Relaxed structures from a DFT study of In on B's site beside an adatom of H in free-standing monolayer h-BN

They can include metastable forms and reference structures, such as a clean host or a free molecule. Learned potentials proposed many of the starting structures, and made any amorphous part.

A slab (B80HInN81, net moment 1 μB), relaxed in rev-vdW-DF2:
163
Lattice="22.5838 0 0 -11.2919 19.5581 0 0 0 16" pbc="T T F"
H -10.82 19.286 6.823
B 3.765 6.526 6.941
B 6.274 6.521 6.942
N 1.252 7.972 6.947
N 3.763 7.972 6.9
N 6.273 7.969 6.908
B 2.507 8.695 6.907
B 5.018 8.694 6.891
B 7.528 8.692 6.921
N -0.003 10.144 6.948
N 2.506 10.144 6.891
N 5.017 10.142 6.877
N 7.527 10.141 6.909
B 1.251 10.868 6.916
B 3.761 10.867 6.88
B 6.271 10.865 6.891
B 8.782 10.864 6.946
N 1.251 12.316 6.921
N 3.76 12.316 6.888
N 6.269 12.313 6.9
B 2.506 13.041 6.913
B 5.015 13.04 6.904
B 7.523 13.035 6.942
N 2.506 14.489 6.941
N 5.014 14.488 6.941
N 6.275 3.625 7.033
N 8.785 3.623 7.03
B 7.53 4.348 7.009
B 10.041 4.347 7.038
B 5.02 4.351 7.025
N 2.511 5.806 6.983
N 5.019 5.798 6.958
N 7.529 5.796 6.972
N 10.039 5.795 7.016
B 1.251 6.525 7.002
B 8.785 6.519 6.978
B 11.294 6.518 7.039
N -1.258 7.971 7.03
N 8.784 7.968 6.955
N 11.293 7.966 7.021
B -2.512 8.693 7.046
B -0.004 8.695 6.972
B 10.038 8.691 6.982
B 12.548 8.69 7.047
N -2.512 10.142 7.018
N 10.037 10.139 6.978
N 12.546 10.138 7.042
B -3.766 10.865 7.042
B -1.258 10.867 6.98
B 11.291 10.862 7.018
N -3.766 12.315 7.04
N -1.257 12.316 6.979
N 8.78 12.312 6.962
N 11.29 12.311 7.043
B -2.511 13.039 7.015
B -0.003 13.04 6.956
B 10.034 13.035 7.031
N -2.511 14.489 7.026
N -0.003 14.489 6.974
N 7.519 14.481 6.983
B -1.256 15.213 7.009
B 1.252 15.214 6.971
B 3.76 15.214 6.963
B 6.267 15.212 6.998
N -1.256 16.662 7.029
N 1.253 16.662 7.005
N 3.76 16.662 7.018
B 0 17.387 7.027
B 2.507 17.387 7.032
B 7.533 0.003 7.086
B 10.04 0.002 7.059
B 12.549 0.001 7.075
B 15.056 0.001 7.145
N 12.55 1.45 7.098
N 5.02 1.454 7.127
N 7.53 1.451 7.069
N 10.04 1.45 7.061
B 6.275 2.178 7.074
B 8.786 2.175 7.052
B 11.296 2.174 7.076
B 13.807 2.173 7.145
N 3.767 3.63 7.095
N 11.295 3.622 7.071
N 13.805 3.621 7.149
B 12.551 4.345 7.1
B 2.513 4.363 7.079
N -0.003 5.805 7.096
N 12.549 5.794 7.083
B -1.259 6.524 7.099
B 13.804 6.516 7.106
N -3.765 7.968 7.095
N 13.802 7.965 7.082
N 16.312 7.965 7.113
B -5.019 8.69 7.092
B 15.057 8.689 7.09
N -5.019 10.14 7.068
N 15.056 10.138 7.077
B -6.273 10.862 7.076
B 13.801 10.862 7.067
N -6.273 12.311 7.081
N 13.8 12.311 7.083
B -5.02 13.037 7.069
B 12.543 13.034 7.085
B 15.056 13.032 7.099
N -7.526 14.481 7.131
N -5.019 14.487 7.083
N 10.031 14.481 7.1
N 12.542 14.484 7.136
B -6.273 15.209 7.117
B -3.765 15.212 7.062
B 8.77 15.2 7.08
N -6.273 16.661 7.131
N -3.764 16.662 7.077
N 6.264 16.659 7.09
B -5.016 17.386 7.111
B -2.509 17.387 7.058
B 5.013 17.387 7.09
N -9.972 18.796 7.122
N -5.012 18.836 7.122
N -2.507 18.835 7.066
N 0.001 18.835 7.051
N 2.509 18.835 7.08
B 2.541 0.021 7.195
B 5.032 0.006 7.154
N 15.062 1.449 7.19
B 3.764 2.184 7.175
N 1.264 3.657 7.214
B 15.061 4.343 7.188
B -0.003 4.362 7.236
N -2.511 5.798 7.177
N 15.058 5.792 7.154
N 17.568 5.79 7.199
B -3.764 6.519 7.157
B 16.314 6.515 7.155
B 11.283 15.206 7.18
B 13.802 15.197 7.162
N -8.779 16.646 7.191
N 8.757 16.635 7.213
B 12.544 17.347 7.197
B -7.525 17.383 7.163
B 7.513 17.38 7.233
N -7.513 18.838 7.188
N 5.015 18.834 7.167
N 2.508 1.465 7.31
B 16.32 2.17 7.276
N 16.314 3.62 7.262
B 17.572 4.34 7.281
B -2.51 4.352 7.309
N 11.277 16.654 7.312
B 6.268 19.556 7.303
N 17.573 1.446 7.377
N -1.257 3.641 7.382
N 18.825 3.617 7.381
N 7.51 18.826 7.379
B 1.262 2.238 7.502
B 18.837 2.163 7.498
B 9.984 17.346 7.503
N 20.086 1.442 7.727
B -1.235 2.217 7.713
B 8.754 19.519 7.712
N 0.053 1.635 7.954
N 9.902 18.694 7.954
In -11.151 19.476 9.177

A slab (B80HInN81, charge -1), relaxed in rev-vdW-DF2:
163
Lattice="22.5838 0 0 -11.2919 19.5581 0 0 0 16" pbc="T T F"
N 1.252 7.973 6.749
N 3.763 7.972 6.73
N 6.273 7.969 6.743
B 2.506 8.693 6.721
B 5.017 8.693 6.722
N -0.003 10.144 6.724
N 2.507 10.144 6.695
N 5.017 10.142 6.701
N 7.527 10.141 6.739
B -1.257 10.866 6.743
B 1.252 10.867 6.703
B 3.762 10.867 6.692
B 6.271 10.867 6.717
N -1.257 12.316 6.738
N 1.252 12.316 6.7
N 3.76 12.315 6.691
N 6.269 12.313 6.722
B -0.002 13.04 6.722
B 2.507 13.04 6.7
B 5.016 13.041 6.714
N -0.002 14.488 6.737
N 2.506 14.488 6.72
N 5.013 14.487 6.74
B 1.253 15.213 6.74
B 3.762 15.214 6.748
B 10.038 0 6.834
B 12.55 0 6.842
N 10.039 1.449 6.844
B 8.781 2.172 6.849
N 8.784 3.622 6.838
B 7.525 4.345 6.832
B 10.039 4.345 6.837
N 2.51 5.806 6.815
N 5.018 5.798 6.8
N 7.528 5.795 6.801
N 10.039 5.794 6.821
B 1.251 6.521 6.812
B 3.761 6.522 6.778
B 6.271 6.519 6.779
B 8.782 6.519 6.798
B 11.294 6.518 6.833
N -3.764 7.968 6.847
N -1.257 7.972 6.799
N 8.783 7.968 6.777
N 11.293 7.967 6.819
B -5.017 8.69 6.843
B -2.51 8.692 6.805
B -0.003 8.693 6.755
B 7.527 8.693 6.751
B 10.038 8.693 6.795
B 12.548 8.692 6.833
N -5.018 10.14 6.818
N -2.511 10.143 6.773
N 10.037 10.141 6.794
N 12.547 10.14 6.831
N 15.057 10.139 6.84
B -6.273 10.865 6.831
B -3.765 10.865 6.793
B 8.782 10.868 6.771
B 11.292 10.868 6.824
B 13.801 10.867 6.843
N -6.272 12.312 6.837
N -3.765 12.315 6.79
N 8.78 12.313 6.789
B -5.02 13.039 6.822
B -2.511 13.04 6.768
B 7.524 13.04 6.767
N -5.018 14.487 6.837
N -2.51 14.488 6.78
N 7.519 14.482 6.803
B -3.765 15.213 6.818
B -1.256 15.213 6.768
B 6.27 15.215 6.801
N -3.763 16.66 6.838
N -1.255 16.661 6.79
N 1.253 16.661 6.77
N 3.76 16.661 6.793
B -2.51 17.386 6.823
B 0 17.386 6.792
B 2.51 17.386 6.801
N -2.507 18.834 6.84
N 0.001 18.834 6.818
N 2.509 18.834 6.844
H -10.866 19.313 6.837
B 5.02 0.002 6.939
B 7.528 0 6.87
B 15.061 -0.002 6.909
N 7.528 1.45 6.867
N 12.55 1.448 6.867
N 15.062 1.447 6.95
N 5.017 1.452 6.932
B 6.267 2.173 6.887
B 11.295 2.172 6.854
B 13.81 2.17 6.91
N 3.764 3.628 6.933
N 6.273 3.624 6.861
N 11.295 3.621 6.855
N 13.805 3.62 6.915
B 5.012 4.345 6.864
B 12.552 4.343 6.877
B 15.065 4.341 6.949
B 2.504 4.354 6.912
N -2.509 5.798 6.939
N -0.002 5.805 6.885
N 12.549 5.793 6.863
N 15.059 5.792 6.915
B -3.76 6.515 6.912
B -1.256 6.519 6.872
B 13.806 6.516 6.876
B 16.318 6.513 6.911
N 13.803 7.966 6.853
N 16.313 7.965 6.867
B 15.059 8.69 6.853
N 11.29 12.313 6.851
N 13.801 12.314 6.86
B -7.528 13.039 6.865
B 10.035 13.045 6.852
B 12.543 13.045 6.877
N -7.525 14.483 6.894
N 10.032 14.484 6.92
N 12.543 14.487 6.924
B -8.784 15.21 6.933
B -6.275 15.213 6.876
B 8.773 15.212 6.9
N -6.271 16.659 6.893
N 6.263 16.658 6.875
B -7.532 17.387 6.931
B -5.02 17.386 6.878
B 5.018 17.386 6.865
N -9.976 18.799 6.862
N -5.013 18.834 6.898
N 5.016 18.832 6.933
B 2.514 0.011 6.98
B 3.749 2.173 6.995
B 16.327 2.166 7.033
N 16.315 3.619 7.018
N 1.261 3.652 7.022
B 17.579 4.335 7.035
B -0.003 4.352 7.02
N 17.569 5.79 6.952
B 11.284 15.225 6.985
N -8.778 16.649 6.955
N 8.76 16.64 7.012
B 7.522 17.385 7.011
B 12.539 17.375 6.976
N -7.516 18.835 6.959
N 17.573 1.445 7.13
N 2.504 1.46 7.111
N -1.256 3.637 7.14
N 18.826 3.617 7.132
B -2.502 4.343 7.068
N 11.279 16.659 7.104
N 7.514 18.827 7.134
B 6.28 19.553 7.063
B 18.849 2.156 7.249
B 1.233 2.209 7.295
B 9.995 17.385 7.287
N 20.084 1.443 7.467
B -1.214 2.19 7.457
B 8.788 19.513 7.454
N 0.042 1.589 7.711
N 9.935 18.726 7.707
In -11.236 19.522 9.309
